Relaxed structures from a DFT study of these cases:
- tetrakis(dimethylamido)hafnium adsorbed on a full inhibitor layer of hexafluoroacetylacetone (enol) (bound by Hhfac → C5HO2F6* + ½ H2; 2.7 per nm²) on bare Cu(111)
- the reaction Hf(NMe2)4 → C8H23HfN4* + H* (by C-H scission; Hf(NMe2)4 = tetrakis(dimethylamido)hafnium) at a full inhibitor layer of hexafluoroacetylacetone (enol) (bound by Hhfac → C5HO2F6* + ½ H2; 2.7 per nm²) on bare Cu(111)
- the reaction [C5HF6O2]* + Hf(NMe2)4 → NMe2* + [C5HF6O2]Hf(NMe2)3* (Hf(NMe2)4 = tetrakis(dimethylamido)hafnium) at a full inhibitor layer of hexafluoroacetylacetone (enol) (bound by Hhfac → C5HO2F6* + ½ H2; 2.7 per nm²) on bare Cu(111)
- the reaction Hf(NMe2)4 → Hf(NMe2)3* + NMe2* (Hf(NMe2)4 = tetrakis(dimethylamido)hafnium) at a full inhibitor layer of hexafluoroacetylacetone (enol) (bound by Hhfac → C5HO2F6* + ½ H2; 2.7 per nm²) on bare Cu(111)
- tetrakis(dimethylamido)hafnium adsorbed on a full inhibitor layer of hexafluoroacetylacetone (enol) (bound by Hhfac → C5HO2F6* + ½ H2; 2.7 per nm²), less one molecule per cell, on bare Cu(111)
- the reaction Hf(NMe2)4 → C8H23HfN4* + H* (by C-H scission; Hf(NMe2)4 = tetrakis(dimethylamido)hafnium) at a full inhibitor layer of hexafluoroacetylacetone (enol) (bound by Hhfac → C5HO2F6* + ½ H2; 2.7 per nm²), less one molecule per cell, on bare Cu(111)
- the reaction Hf(NMe2)4 → Hf(NMe2)3* + NMe2* (Hf(NMe2)4 = tetrakis(dimethylamido)hafnium) at a full inhibitor layer of hexafluoroacetylacetone (enol) (bound by Hhfac → C5HO2F6* + ½ H2; 2.7 per nm²), less one molecule per cell, on bare Cu(111)
- the reaction [C5HF6O2]* + Hf(NMe2)4 → NMe2* + [C5HF6O2]Hf(NMe2)3* (Hf(NMe2)4 = tetrakis(dimethylamido)hafnium) at a full inhibitor layer of hexafluoroacetylacetone (enol) (bound by Hhfac → C5HO2F6* + ½ H2; 2.7 per nm²), less one molecule per cell, on bare Cu(111)

They can include metastable forms and reference structures, such as a clean host or a free molecule. Learned potentials proposed many of the starting structures, and made any amorphous part.

A slab (C20Cu108F24H4O8), relaxed in r2SCAN+rVV10 with the first 54 atoms held:
164
Lattice="13.0813 0 0 -6.5407 11.3288 0 0 0 25" pbc="T T F"
Cu 2.907 0 6
Cu 7.267 0 6
Cu 11.628 0 6
Cu 0.727 1.259 6
Cu 5.087 1.259 6
Cu 9.448 1.259 6
Cu -1.454 2.518 6
Cu 2.907 2.518 6
Cu 7.267 2.518 6
Cu 0.727 3.776 6
Cu 5.087 3.776 6
Cu 9.448 3.776 6
Cu -1.454 5.035 6
Cu 2.907 5.035 6
Cu 7.267 5.035 6
Cu -3.634 6.294 6
Cu 0.727 6.294 6
Cu 5.087 6.294 6
Cu -1.454 7.553 6
Cu 2.907 7.553 6
Cu 7.267 7.553 6
Cu -3.634 8.811 6
Cu 0.727 8.811 6
Cu 5.087 8.811 6
Cu -5.814 10.07 6
Cu -1.453 10.07 6
Cu 2.907 10.07 6
Cu 1.454 0 8.056
Cu 5.814 0 8.056
Cu 10.174 0 8.056
Cu -0.727 1.259 8.056
Cu 3.634 1.259 8.056
Cu 7.994 1.259 8.056
Cu 1.454 2.518 8.056
Cu 5.814 2.518 8.056
Cu 10.174 2.518 8.056
Cu -0.727 3.776 8.056
Cu 3.634 3.776 8.056
Cu 7.994 3.776 8.056
Cu -2.907 5.035 8.056
Cu 1.454 5.035 8.056
Cu 5.814 5.035 8.056
Cu -0.727 6.294 8.056
Cu 3.634 6.294 8.056
Cu 7.994 6.294 8.056
Cu -2.907 7.553 8.056
Cu 1.454 7.553 8.056
Cu 5.814 7.553 8.056
Cu -5.087 8.811 8.056
Cu -0.727 8.811 8.056
Cu 3.634 8.811 8.056
Cu -2.907 10.07 8.056
Cu 1.454 10.07 8.056
Cu 5.814 10.07 8.056
Cu 2.176 1.244 10.091
Cu 6.512 1.248 10.099
Cu 10.894 1.245 10.081
Cu 0.001 2.502 10.095
Cu 4.358 2.499 10.131
Cu 8.712 2.509 10.075
Cu 2.182 3.765 10.11
Cu 6.526 3.775 10.112
Cu 10.892 3.766 10.08
Cu -0.015 5.025 10.072
Cu 4.351 5.03 10.11
Cu 8.694 5.021 10.106
Cu -2.194 6.273 10.066
Cu 2.179 6.272 10.094
Cu 6.531 6.262 10.132
Cu 0.005 7.549 10.085
Cu 4.364 7.544 10.134
Cu 8.715 7.551 10.1
Cu -2.185 8.806 10.107
Cu 2.166 8.814 10.113
Cu 6.509 8.79 10.109
Cu 4.357 10.044 10.109
Cu -4.36 10.06 10.094
Cu -0.024 10.054 10.12
Cu 2.185 11.305 10.095
Cu 6.539 11.324 10.093
Cu -2.18 11.311 10.155
Cu 7.287 0.02 12.079
Cu 11.626 0.023 12.09
Cu 0.665 1.26 12.144
Cu 9.448 1.277 12.098
Cu 2.881 2.54 12.114
Cu 7.294 2.498 12.087
Cu 11.613 2.524 12.117
Cu 5.105 3.742 12.128
Cu 0.684 3.787 12.105
Cu 9.47 3.755 12.111
Cu -1.466 5.008 12.128
Cu -3.618 6.276 12.1
Cu 0.706 6.254 12.109
Cu -1.461 7.462 12.058
Cu 2.873 7.514 12.088
Cu 7.268 7.545 12.125
Cu -3.663 8.77 12.145
Cu 0.731 8.767 12.15
Cu 7.235 10.044 12.078
Cu 2.878 10.087 12.145
Cu -3.669 11.307 12.112
Cu 5.103 1.24 12.216
Cu 2.86 5.032 12.171
Cu 7.285 5.025 12.196
Cu 5.082 6.315 12.174
Cu 5.107 8.786 12.25
Cu -1.449 10.022 12.203
O 2.102 1.249 13.72
O 4.503 4.805 13.799
O 3.997 9.721 13.819
O -0.15 9.344 13.943
O -2.949 9.675 13.925
O 7.479 4.776 14.147
O 4.989 1.195 14.221
F 10.104 0.969 14.76
O 5.524 7.491 14.934
F 1.855 7.974 14.872
C -0.427 8.621 14.939
F -0.101 0.338 15.031
C 2.106 1.184 15.002
F 8.414 7.517 14.992
C -2.838 8.977 14.983
F 1.823 11.014 14.954
F 2.284 4.25 15.107
C 4.631 4.595 15.057
C 3.934 9.988 15.077
C 7.091 4.463 15.289
C 4.545 1.12 15.382
F 0.158 2.45 15.41
C 3.08 11.209 15.399
C -1.679 8.447 15.525
C 0.706 1.242 15.62
F 0.426 6.525 15.63
C 0.726 7.832 15.575
C -4.158 8.581 15.642
F -5.067 9.566 15.561
C 3.206 1.101 15.824
F 8.979 3.146 15.787
C 5.778 4.356 15.779
C 3.319 4.689 15.843
C 5.294 8.131 15.954
F 6.776 1.525 16.105
C 4.527 9.32 16.107
F 3.076 5.97 16.16
C 8.257 4.176 16.26
F 9.078 5.23 16.344
H -1.752 7.838 16.414
C 5.615 1.004 16.493
F 9.555 0.17 16.696
H 5.666 4.15 16.832
F 0.963 8.255 16.825
F -0.715 11.035 16.79
F 0.701 1.004 16.932
H 3.033 1.059 16.889
F -4.009 8.259 16.927
F 3.338 3.987 16.983
H 4.4 9.717 17.103
F 6.804 6.691 17.153
C 5.85 7.609 17.312
F 7.854 3.867 17.497
F 5.237 1.617 17.625
F 4.863 7.053 18.039
F 6.368 8.612 18.044

A slab (C28Cu108F24H28HfN4O8), relaxed in r2SCAN+rVV10 with the first 54 atoms held:
201
Lattice="13.0813 0 0 -6.5407 11.3288 0 0 0 30" pbc="T T F"
Cu 2.907 0 6
Cu 7.267 0 6
Cu 11.628 0 6
Cu 0.727 1.259 6
Cu 5.087 1.259 6
Cu 9.448 1.259 6
Cu -1.454 2.518 6
Cu 2.907 2.518 6
Cu 7.267 2.518 6
Cu 0.727 3.776 6
Cu 5.087 3.776 6
Cu 9.448 3.776 6
Cu -1.454 5.035 6
Cu 2.907 5.035 6
Cu 7.267 5.035 6
Cu -3.634 6.294 6
Cu 0.727 6.294 6
Cu 5.087 6.294 6
Cu -1.454 7.553 6
Cu 2.907 7.553 6
Cu 7.267 7.553 6
Cu -3.634 8.811 6
Cu 0.727 8.811 6
Cu 5.087 8.811 6
Cu -5.814 10.07 6
Cu -1.453 10.07 6
Cu 2.907 10.07 6
Cu 1.454 0 8.056
Cu 5.814 0 8.056
Cu 10.174 0 8.056
Cu -0.727 1.259 8.056
Cu 3.634 1.259 8.056
Cu 7.994 1.259 8.056
Cu 1.454 2.518 8.056
Cu 5.814 2.518 8.056
Cu 10.174 2.518 8.056
Cu -0.727 3.776 8.056
Cu 3.634 3.776 8.056
Cu 7.994 3.776 8.056
Cu -2.907 5.035 8.056
Cu 1.454 5.035 8.056
Cu 5.814 5.035 8.056
Cu -0.727 6.294 8.056
Cu 3.634 6.294 8.056
Cu 7.994 6.294 8.056
Cu -2.907 7.553 8.056
Cu 1.454 7.553 8.056
Cu 5.814 7.553 8.056
Cu -5.087 8.811 8.056
Cu -0.727 8.811 8.056
Cu 3.634 8.811 8.056
Cu -2.907 10.07 8.056
Cu 1.454 10.07 8.056
Cu 5.814 10.07 8.056
Cu 2.179 1.247 10.088
Cu 10.882 1.222 10.071
Cu 6.507 1.254 10.103
Cu 0.015 2.515 10.114
Cu 4.362 2.504 10.135
Cu 8.714 2.489 10.083
Cu -2.181 3.778 10.075
Cu 2.139 3.767 10.13
Cu 6.534 3.784 10.124
Cu -0.01 5.011 10.106
Cu 4.352 5.02 10.09
Cu 8.694 5.029 10.099
Cu -2.178 6.255 10.096
Cu 2.183 6.28 10.062
Cu 6.537 6.259 10.133
Cu 4.37 7.538 10.13
Cu -4.358 7.555 10.086
Cu -0.003 7.553 10.079
Cu -2.188 8.811 10.089
Cu 2.159 8.806 10.108
Cu 6.517 8.79 10.1
Cu -0.026 10.049 10.117
Cu 4.361 10.036 10.112
Cu -4.352 10.07 10.098
Cu 2.172 11.305 10.082
Cu 6.531 11.327 10.102
Cu 4.359 0 10.162
Cu 11.59 2.463 12.007
Cu 2.883 0.013 12.134
Cu 7.241 0.014 12.069
Cu 0.697 1.254 12.145
Cu 9.397 1.266 12.116
Cu 7.266 2.505 12.099
Cu 2.878 2.556 12.093
Cu 5.089 3.742 12.136
Cu 9.446 3.753 12.057
Cu 2.857 5.046 12.092
Cu -3.613 6.288 12.098
Cu 0.751 6.323 12.054
Cu 5.094 6.295 12.144
Cu -1.452 7.512 12.051
Cu 2.896 7.528 12.103
Cu 7.292 7.528 12.101
Cu -3.655 8.779 12.131
Cu 2.873 10.02 12.098
Cu 7.262 10.031 12.068
Cu 5.131 11.3 12.116
Cu -1.455 5.052 12.205
Cu 0.716 8.787 12.198
Cu 5.086 8.781 12.244
Cu -1.451 10.048 12.171
Cu 5.079 1.259 12.294
Cu 0.677 3.779 12.319
Cu 7.315 5.017 12.261
O 3.661 11.31 13.701
O 4.862 4.923 13.835
O 2.058 0.929 13.887
N -0.556 4.312 13.886
O -2.644 9.613 13.905
H 11.447 2.472 14.032
O 0.21 9.309 14.148
O 7.835 4.917 14.34
O 5.257 8.806 14.284
O 5.043 1.254 14.493
H 0.576 6.001 14.452
C -1.511 3.436 14.551
H 10.583 3.896 14.648
F 2.774 3.66 14.917
C -0.125 5.265 14.86
F 7.739 0.38 14.953
C -2.583 9.01 15.015
C 3.456 11.136 14.958
F -0.252 0.727 15.109
C 2.123 0.814 15.144
C 4.928 4.644 15.075
F 9.136 2.004 15.236
F -4.245 7.371 15.2
C -0.155 8.739 15.2
F -4.928 9.419 15.183
H -0.977 5.828 15.31
F 2.072 7.943 15.322
C 4.907 9.182 15.417
C 8.91 0.705 15.52
C 7.364 4.791 15.481
C 4.55 0.998 15.605
H -1.151 3.174 15.556
C -3.941 8.618 15.604
C 3.568 4.388 15.719
H 0.468 4.738 15.674
C -1.45 8.561 15.69
C 4.05 10.228 15.8
C 0.8 0.933 15.9
C 6.032 4.603 15.893
F 2.926 5.55 15.947
C 3.225 0.712 15.967
C 1.015 8.233 16.054
F 6.366 7.496 16.227
F 9.618 5.088 16.305
F 0.693 2.199 16.405
H -1.587 8.062 16.641
C 5.416 8.34 16.602
F 6.493 1.905 16.663
C 8.349 4.848 16.68
F 8.782 0.597 16.849
C 5.505 1.033 16.831
F 0.697 7.052 16.754
H 3.802 10.292 16.849
F 0.702 0.107 16.949
H 11.011 2.224 16.935
F 3.655 3.741 16.893
H 5.867 4.417 16.944
F -3.948 8.627 16.949
H 3.023 0.585 17.019
F 1.373 9.099 17.004
F 4.405 7.611 17.139
F -0.496 11.146 17.055
F 8.356 3.698 17.379
F 7.995 5.817 17.542
F 5.903 9.102 17.599
Hf -0.404 5.075 17.816
F 4.874 1.378 17.977
C 11.1 2.239 18.017
H 11.711 1.378 18.324
H 10.096 2.107 18.433
N -1.401 3.481 18.485
H 2.128 6.76 18.573
N 1.37 4.785 18.7
H 3.346 5.507 18.758
N -1.305 6.607 18.776
H -1.262 8.717 18.914
H 1.067 2.719 19.013
H 2.757 3.232 19.015
H -3.1 5.519 19.021
H -3.299 7.27 18.978
H 0.326 7.945 18.961
C 2.338 5.81 19.061
C 1.745 3.516 19.317
C -2.649 6.461 19.326
C -0.71 7.837 19.273
C -1.451 3.527 19.947
H 2.349 5.974 20.147
H 10.593 3.514 20.302
H -0.975 4.432 20.342
H -0.927 2.666 20.38
H 1.733 3.593 20.412
H -2.626 6.496 20.424
H -0.735 7.861 20.37

A slab (C28Cu108F24H28HfN4O8), relaxed in r2SCAN+rVV10 with the first 54 atoms held:
201
Lattice="13.0813 0 0 -6.5407 11.3288 0 0 0 30" pbc="T T F"
Cu 2.907 0 6
Cu 7.267 0 6
Cu 11.628 0 6
Cu 0.727 1.259 6
Cu 5.087 1.259 6
Cu 9.448 1.259 6
Cu -1.454 2.518 6
Cu 2.907 2.518 6
Cu 7.267 2.518 6
Cu 0.727 3.776 6
Cu 5.087 3.776 6
Cu 9.448 3.776 6
Cu -1.454 5.035 6
Cu 2.907 5.035 6
Cu 7.267 5.035 6
Cu -3.634 6.294 6
Cu 0.727 6.294 6
Cu 5.087 6.294 6
Cu -1.454 7.553 6
Cu 2.907 7.553 6
Cu 7.267 7.553 6
Cu -3.634 8.811 6
Cu 0.727 8.811 6
Cu 5.087 8.811 6
Cu -5.814 10.07 6
Cu -1.453 10.07 6
Cu 2.907 10.07 6
Cu 1.454 0 8.056
Cu 5.814 0 8.056
Cu 10.174 0 8.056
Cu -0.727 1.259 8.056
Cu 3.634 1.259 8.056
Cu 7.994 1.259 8.056
Cu 1.454 2.518 8.056
Cu 5.814 2.518 8.056
Cu 10.174 2.518 8.056
Cu -0.727 3.776 8.056
Cu 3.634 3.776 8.056
Cu 7.994 3.776 8.056
Cu -2.907 5.035 8.056
Cu 1.454 5.035 8.056
Cu 5.814 5.035 8.056
Cu -0.727 6.294 8.056
Cu 3.634 6.294 8.056
Cu 7.994 6.294 8.056
Cu -2.907 7.553 8.056
Cu 1.454 7.553 8.056
Cu 5.814 7.553 8.056
Cu -5.087 8.811 8.056
Cu -0.727 8.811 8.056
Cu 3.634 8.811 8.056
Cu -2.907 10.07 8.056
Cu 1.454 10.07 8.056
Cu 5.814 10.07 8.056
Cu 6.529 3.749 10.039
Cu 2.179 1.241 10.13
Cu 6.538 1.22 10.099
Cu 10.883 1.236 10.086
Cu 0.001 2.502 10.082
Cu 4.35 2.515 10.108
Cu 8.727 2.532 10.132
Cu 2.172 3.759 10.092
Cu 10.868 3.776 10.102
Cu -0.003 5.027 10.104
Cu 4.358 5.019 10.071
Cu 8.741 5.04 10.128
Cu -2.215 6.289 10.111
Cu 2.175 6.301 10.129
Cu 6.546 6.3 10.074
Cu -0.012 7.541 10.083
Cu 4.339 7.527 10.113
Cu 8.711 7.521 10.134
Cu -2.196 8.788 10.084
Cu 2.175 8.786 10.138
Cu 6.553 8.774 10.093
Cu -4.36 10.07 10.112
Cu 0.001 10.058 10.121
Cu 4.349 10.058 10.086
Cu -2.211 11.321 10.112
Cu 2.162 11.316 10.112
Cu 6.524 11.317 10.107
Cu 7.231 4.956 11.988
Cu 0.691 1.215 12.123
Cu 5.071 1.246 12.113
Cu 9.414 1.277 12.115
Cu 2.959 2.515 12.135
Cu 7.231 2.494 12.077
Cu 11.609 2.521 12.057
Cu 0.691 3.797 12.111
Cu -1.468 5.032 12.072
Cu 2.933 5.031 12.087
Cu 5.084 6.233 12.122
Cu 0.719 6.262 12.129
Cu -1.497 7.538 12.075
Cu -3.641 8.807 12.095
Cu 0.71 8.817 12.128
Cu 5.092 8.797 12.057
Cu 2.896 10.029 12.11
Cu 7.259 10.047 12.093
Cu -1.502 10.056 12.097
Cu 5.11 11.312 12.139
Cu 7.23 0.003 12.228
Cu 5.093 3.775 12.157
Cu 7.245 7.486 12.184
Cu 9.419 3.783 12.257
Cu 2.946 7.531 12.276
Cu -3.65 11.318 12.292
O 1.488 2.692 13.698
O 10.188 0.047 13.76
O 0.36 7.646 13.818
H -3.757 6.598 14.041
Cu 6.539 5.76 14.115
N 7.424 7.495 14.143
O 0.776 10.995 14.246
H 7.054 3.36 14.33
O 9.559 4.064 14.264
O 3.299 7.862 14.345
H -3.732 8.367 14.277
O 2.588 0.075 14.508
C -4.265 7.425 14.538
H 5.745 8.716 14.505
H 7.308 9.573 14.481
F 1.881 5.186 14.782
C 6.798 8.642 14.783
F 11.793 2.06 14.948
C 10.107 0.426 14.979
F 4.897 2.794 15.011
C 1.566 2.86 14.969
F -0.135 4.496 15.104
C 0.39 7.777 15.083
C 7.366 3.999 15.158
C 8.789 4.167 15.241
F 12.413 0.021 15.309
F -1.694 6.706 15.281
F -1.655 8.876 15.331
C 7.69 0.097 15.355
C 1.143 4.253 15.421
C 2.816 7.949 15.492
C 2.342 0.603 15.599
C 11.436 0.908 15.553
H -4.155 7.313 15.625
C -0.997 7.77 15.714
C 8.977 0.486 15.769
F 5.388 0.267 15.898
C 1.947 1.932 15.899
F 4.093 4.607 15.89
C 1.48 7.933 15.913
H 6.866 8.574 15.876
C 5.024 3.646 16.031
C 6.415 4.257 16.142
C 6.597 0.173 16.44
F -2.311 4.091 16.536
F 4.835 7.192 16.5
C 9.467 4.314 16.618
C 3.857 8.104 16.623
F 4.431 9.321 16.59
F -3.767 9.798 16.611
F 1.284 4.459 16.738
H 9.094 0.833 16.785
F 11.404 1.135 16.871
H 1.893 2.211 16.942
C -4.119 11.051 16.873
H 1.283 8.023 16.968
F -0.998 7.731 17.052
F 4.722 2.989 17.168
O 6.585 4.94 17.218
F 9.301 5.534 17.168
F 0.076 10.407 17.227
F 6.78 1.236 17.255
F 8.954 3.414 17.487
F -5.324 11.02 17.486
F 3.294 0.226 17.768
F 3.332 7.955 17.852
H 7.121 8.687 18.149
H 3.606 5.534 18.391
H 8.1 7.239 18.405
H 2.877 4.014 18.907
C 7.444 7.963 18.906
Hf 6.283 5.326 19.219
C 3.381 4.919 19.27
N 6.307 7.301 19.526
H 5.087 9.021 19.525
H 6.996 2.697 19.631
H 8.057 8.499 19.643
H 8.749 2.711 19.85
H 2.668 5.485 19.885
N 4.591 4.597 20.008
C 5.43 8.229 20.203
C 7.806 3.092 20.261
N 7.78 4.545 20.293
H 9.844 4.825 20.62
H 4.554 7.709 20.592
H 3.888 2.772 20.803
C 8.873 5.109 21.049
H 5.943 8.716 21.043
C 4.333 3.722 21.13
H 8.806 6.198 21.054
H 7.673 2.665 21.264
H 5.258 3.504 21.665
H 3.633 4.184 21.839
H 8.86 4.763 22.091

A slab (C28Cu108F24H28HfN4O8), relaxed in r2SCAN+rVV10 with the first 54 atoms held:
201
Lattice="13.0813 0 0 -6.5407 11.3288 0 0 0 30" pbc="T T F"
Cu 2.907 0 6
Cu 7.267 0 6
Cu 11.628 0 6
Cu 0.727 1.259 6
Cu 5.087 1.259 6
Cu 9.448 1.259 6
Cu -1.454 2.518 6
Cu 2.907 2.518 6
Cu 7.267 2.518 6
Cu 0.727 3.776 6
Cu 5.087 3.776 6
Cu 9.448 3.776 6
Cu -1.454 5.035 6
Cu 2.907 5.035 6
Cu 7.267 5.035 6
Cu -3.634 6.294 6
Cu 0.727 6.294 6
Cu 5.087 6.294 6
Cu -1.454 7.553 6
Cu 2.907 7.553 6
Cu 7.267 7.553 6
Cu -3.634 8.811 6
Cu 0.727 8.811 6
Cu 5.087 8.811 6
Cu -5.814 10.07 6
Cu -1.453 10.07 6
Cu 2.907 10.07 6
Cu 1.454 0 8.056
Cu 5.814 0 8.056
Cu 10.174 0 8.056
Cu -0.727 1.259 8.056
Cu 3.634 1.259 8.056
Cu 7.994 1.259 8.056
Cu 1.454 2.518 8.056
Cu 5.814 2.518 8.056
Cu 10.174 2.518 8.056
Cu -0.727 3.776 8.056
Cu 3.634 3.776 8.056
Cu 7.994 3.776 8.056
Cu -2.907 5.035 8.056
Cu 1.454 5.035 8.056
Cu 5.814 5.035 8.056
Cu -0.727 6.294 8.056
Cu 3.634 6.294 8.056
Cu 7.994 6.294 8.056
Cu -2.907 7.553 8.056
Cu 1.454 7.553 8.056
Cu 5.814 7.553 8.056
Cu -5.087 8.811 8.056
Cu -0.727 8.811 8.056
Cu 3.634 8.811 8.056
Cu -2.907 10.07 8.056
Cu 1.454 10.07 8.056
Cu 5.814 10.07 8.056
Cu 6.526 3.753 10.045
Cu 2.182 1.239 10.134
Cu 6.537 1.226 10.107
Cu 10.881 1.236 10.085
Cu 0.005 2.498 10.083
Cu 4.357 2.522 10.121
Cu 8.722 2.531 10.135
Cu 2.174 3.756 10.095
Cu 10.872 3.77 10.1
Cu 0.001 5.023 10.103
Cu 4.352 5.009 10.058
Cu 8.752 5.034 10.125
Cu -2.21 6.288 10.112
Cu 2.175 6.299 10.129
Cu 6.55 6.294 10.06
Cu -0.014 7.539 10.085
Cu 4.33 7.543 10.085
Cu 8.708 7.514 10.141
Cu -2.196 8.786 10.088
Cu 2.167 8.79 10.136
Cu 6.554 8.769 10.096
Cu -4.361 10.069 10.112
Cu -0.005 10.063 10.122
Cu 4.345 10.063 10.082
Cu -2.211 11.324 10.117
Cu 2.156 11.318 10.113
Cu 6.526 11.316 10.109
Cu 7.268 4.958 11.979
Cu 5.036 6.27 12.023
Cu 0.696 1.207 12.128
Cu 5.072 1.255 12.122
Cu 9.406 1.278 12.112
Cu 2.974 2.52 12.138
Cu 7.225 2.507 12.093
Cu 11.62 2.512 12.056
Cu 0.7 3.786 12.119
Cu -1.465 5.019 12.066
Cu 2.929 5.027 12.096
Cu 0.72 6.25 12.125
Cu -1.508 7.537 12.086
Cu -3.652 8.799 12.093
Cu 0.7 8.825 12.124
Cu 5.083 8.802 12.052
Cu 2.888 10.029 12.11
Cu 7.257 10.038 12.099
Cu -1.508 10.055 12.101
Cu 5.111 11.306 12.132
Cu 7.223 0.004 12.242
Cu 5.111 3.814 12.226
Cu 7.232 7.502 12.195
Cu 9.436 3.762 12.266
Cu 2.922 7.539 12.266
Cu -3.649 11.309 12.3
O 10.162 0.064 13.723
O 1.521 2.606 13.703
O 0.267 7.562 13.77
Cu 6.219 5.643 13.944
H 9.128 6.242 14.025
N 7.283 7.242 14.166
O 9.696 3.854 14.33
O 3.198 7.896 14.347
O 0.734 11.013 14.284
H 7.225 3.099 14.44
H -3.84 7.961 14.448
O -3.989 11.247 14.469
C 8.655 7.039 14.598
H 5.691 8.56 14.58
H 7.314 9.287 14.663
F 2.188 5.041 14.812
C 6.725 8.384 14.882
C 10.125 0.327 14.977
F 11.881 1.894 14.964
C 1.67 2.751 14.971
C 0.291 7.564 15.045
F -1.77 6.421 15.123
F 5.125 2.389 15.199
F 0.12 4.521 15.155
C 7.585 3.589 15.343
C 8.982 3.859 15.349
F 5.873 11.149 15.25
C 1.379 4.167 15.45
F -1.777 8.575 15.379
C 1.178 11.281 15.415
C 11.482 0.741 15.54
C 2.702 7.85 15.491
C 2.333 0.447 15.568
H 8.712 6.797 15.669
C -1.097 7.453 15.66
C 9.029 0.29 15.811
C 2.018 1.791 15.883
F 4.417 4.317 15.902
C 1.368 7.694 15.891
H 6.751 8.226 15.968
F -1.088 11.173 16.136
C 5.246 3.288 16.177
C 6.672 3.807 16.346
F -2.047 3.905 16.547
F 4.647 6.989 16.55
C 3.723 7.964 16.644
F 4.367 9.142 16.609
F -3.795 9.629 16.553
C 0.162 11.214 16.577
C 9.725 4.038 16.697
F 1.556 4.343 16.767
C -4.179 10.869 16.826
H 9.19 0.518 16.854
F 11.481 0.927 16.864
H 2.012 2.066 16.928
H 1.161 7.672 16.947
F -1.101 7.29 16.989
F 4.804 2.736 17.317
F 9.507 5.246 17.256
F 0.367 10.126 17.348
F 6.83 0.956 17.397
O 6.851 4.463 17.432
F -5.411 10.804 17.381
F 9.318 3.11 17.589
F 3.182 0.037 17.773
F 3.168 7.86 17.865
H 7.753 8.261 18.172
H 3.999 5.48 18.525
H 8.617 6.836 18.757
H 3.121 4.014 18.965
C 7.904 7.617 19.046
H 5.501 8.763 19.12
C 3.692 4.857 19.375
Hf 6.588 5.041 19.38
N 6.651 7.038 19.508
H 7.208 2.421 19.841
H -4.699 8.22 19.83
C 5.704 8.047 19.927
H 8.964 2.386 20.016
H 3.014 5.464 19.99
N 4.848 4.402 20.132
H 4.759 7.587 20.221
C 8.043 2.794 20.452
N 8.059 4.248 20.481
H 3.984 2.606 20.823
H 10.138 4.466 20.761
H 6.088 8.619 20.783
C 4.491 3.502 21.205
C 9.186 4.783 21.208
H 9.154 5.873 21.208
H 7.92 2.369 21.457
H 5.383 3.187 21.749
H 3.812 3.985 21.921
H 9.184 4.445 22.254
